Relaxed structures from a DFT study of OH adsorbed on a free monolayer of MoS2

They can include metastable forms and reference structures, such as a clean host or a free molecule. Learned potentials proposed many of the starting structures, and made any amorphous part.

A slab (HMo16OS32, net moment 1 μB), relaxed in r2SCAN+rVV10 with the first atom held:
50
Lattice="12.6927 0 0 -6.3464 10.9922 0 0 0 20" pbc="T T F"
S 1.587 0.916 5
S 4.76 0.923 4.998
S 7.926 0.916 5.003
S 11.103 0.915 4.999
S -0.001 3.657 4.991
S 3.174 3.661 4.993
S 6.342 3.658 4.996
S 9.516 3.656 4.992
S -1.589 6.406 4.985
S 1.588 6.41 4.985
S 4.758 6.411 4.99
S 7.928 6.41 4.986
S -3.178 9.156 4.984
S 0.003 9.157 4.984
S 3.171 9.162 4.993
S 6.345 9.162 4.993
Mo -1.589 4.576 6.544
Mo 1.583 4.582 6.543
Mo 4.758 4.581 6.548
Mo 7.932 4.582 6.544
Mo -3.176 7.322 6.54
Mo 0.001 7.321 6.539
Mo 3.171 7.327 6.545
Mo 6.345 7.327 6.545
Mo -4.759 10.073 6.549
Mo -1.588 10.068 6.527
Mo -0.002 1.83 6.554
Mo 3.175 1.837 6.559
Mo 6.34 1.835 6.57
Mo 9.516 1.829 6.554
Mo 1.583 10.073 6.551
Mo 4.758 10.074 6.55
S 1.581 0.909 8.111
S 4.759 0.947 8.113
S 7.935 0.909 8.114
S 11.104 0.913 8.108
S -0.002 3.666 8.102
S 3.164 3.677 8.104
S 6.353 3.681 8.104
S 9.518 3.666 8.103
S -1.588 6.409 8.094
S 1.584 6.412 8.099
S 4.758 6.413 8.102
S 7.933 6.412 8.099
S -0.003 9.15 8.098
S -3.175 9.151 8.098
S 3.171 9.156 8.104
S 6.346 9.156 8.103
O 4.951 1.658 9.792
H 4.301 1.169 10.32

A slab (HMo16OS32, net moment 1 μB), relaxed in r2SCAN+rVV10 with the first atom held:
50
Lattice="12.6927 0 0 -6.3464 10.9922 0 0 0 20" pbc="T T F"
S 1.587 0.916 5
S 4.757 0.916 5.005
S 7.927 0.916 5.001
S 11.103 0.912 5.001
S 0.001 3.663 4.999
S 3.17 3.668 5.009
S 6.344 3.667 5.008
S 9.514 3.662 4.999
S -1.587 6.421 5.013
S 1.579 6.414 5.018
S 4.756 6.413 5.014
S 7.932 6.414 5.016
S -3.174 9.159 5.008
S -0.005 9.156 5.011
S 3.169 9.154 5.007
S 6.344 9.155 5.007
Mo -1.589 4.574 6.543
Mo -0.001 1.827 6.554
Mo 3.17 1.833 6.56
Mo 6.344 1.833 6.56
Mo 9.515 1.828 6.555
Mo 1.582 4.579 6.566
Mo 4.757 4.58 6.565
Mo 7.932 4.579 6.565
Mo -3.172 7.335 6.574
Mo -0.007 7.333 6.585
Mo 3.169 7.327 6.569
Mo 6.343 7.328 6.569
Mo -4.764 10.081 6.559
Mo -1.59 10.079 6.563
Mo 1.585 10.08 6.559
Mo 4.757 10.074 6.559
S 1.583 0.918 8.114
S 4.757 0.919 8.117
S 7.931 0.918 8.114
S 11.104 0.915 8.11
S -0.003 3.656 8.113
S 3.17 3.662 8.119
S 6.345 3.662 8.118
S 9.517 3.657 8.114
S -1.588 6.445 8.128
S 1.588 6.407 8.129
S 4.756 6.411 8.123
S 7.927 6.407 8.126
S -3.183 9.175 8.119
S 0.006 9.179 8.119
S 3.17 9.164 8.118
S 6.343 9.165 8.118
O -1.395 7.154 9.808
H -2.047 6.663 10.333

A slab (HMo16OS32, net moment 1 μB), relaxed in r2SCAN+rVV10 with the first atom held:
50
Lattice="12.6927 0 0 -6.3464 10.9922 0 0 0 20" pbc="T T F"
S 1.587 0.916 5
S 4.755 0.911 5.009
S 7.929 0.917 4.992
S 11.105 0.916 4.994
S 0 3.666 5
S 3.167 3.662 5.007
S 6.339 3.66 5.002
S 9.514 3.664 4.994
S -1.589 6.415 5.005
S 1.578 6.414 5.012
S 4.752 6.408 5.002
S 7.928 6.41 4.998
S -3.175 9.157 5.002
S -0.011 9.152 5.007
S 3.172 9.155 4.992
S 6.344 9.155 4.993
Mo 9.518 1.833 6.548
Mo 1.588 10.077 6.536
Mo 4.76 10.075 6.547
Mo -0.002 1.832 6.552
Mo 3.168 1.83 6.562
Mo 6.344 1.829 6.558
Mo -1.594 4.575 6.552
Mo 1.582 4.58 6.563
Mo 4.755 4.578 6.559
Mo 7.928 4.577 6.553
Mo -3.18 7.325 6.557
Mo -0.011 7.327 6.578
Mo 3.169 7.328 6.559
Mo 6.341 7.326 6.553
Mo -4.769 10.073 6.552
Mo -1.596 10.067 6.568
S 1.578 0.912 8.111
S 4.758 0.919 8.119
S 7.935 0.917 8.107
S 11.103 0.914 8.103
S -0.008 3.66 8.112
S 3.169 3.663 8.116
S 6.344 3.662 8.112
S 9.514 3.66 8.108
S -1.603 6.393 8.113
S 1.588 6.409 8.122
S 4.757 6.412 8.113
S 7.926 6.409 8.11
S -0.033 9.141 8.122
S -3.194 9.157 8.112
S 3.176 9.163 8.107
S 6.339 9.158 8.108
O -0.555 8.621 9.8
H -0.457 9.432 10.324

A slab (HMo16OS32, net moment 1 μB), relaxed in r2SCAN+rVV10 with the first atom held:
50
Lattice="12.6927 0 0 -6.3464 10.9922 0 0 0 20" pbc="T T F"
S 1.59 0.92 5
S 4.758 0.913 5.011
S 7.929 0.923 4.992
S 11.107 0.92 4.994
S 0.002 3.67 5
S 3.17 3.665 5.007
S 6.341 3.665 5.002
S 9.515 3.669 4.993
S -1.589 6.417 5.001
S 1.582 6.416 5.009
S 4.754 6.413 5.002
S 7.93 6.415 4.998
S -3.171 9.163 5.005
S -0.012 9.16 5.006
S 3.173 9.161 4.992
S 6.346 9.16 4.994
Mo 9.52 1.839 6.547
Mo 1.589 10.082 6.536
Mo 4.762 10.08 6.549
Mo 0 1.835 6.552
Mo 3.172 1.833 6.563
Mo 6.346 1.834 6.559
Mo -1.592 4.579 6.552
Mo 1.584 4.582 6.562
Mo 4.757 4.583 6.559
Mo 7.93 4.582 6.553
Mo -3.178 7.329 6.556
Mo -0.011 7.33 6.567
Mo 3.171 7.333 6.558
Mo 6.343 7.33 6.553
Mo -4.766 10.078 6.552
Mo -1.591 10.072 6.578
S 1.581 0.916 8.112
S 4.76 0.924 8.122
S 7.938 0.922 8.107
S 11.104 0.919 8.103
S -0.006 3.664 8.111
S 3.172 3.666 8.116
S 6.346 3.667 8.112
S 9.516 3.664 8.108
S -1.598 6.401 8.112
S 1.59 6.414 8.119
S 4.759 6.416 8.112
S 7.928 6.413 8.11
S -0.031 9.147 8.12
S -3.196 9.161 8.113
S 3.176 9.166 8.107
S 6.341 9.163 8.108
O -0.737 8.967 9.803
H 0.013 8.641 10.324
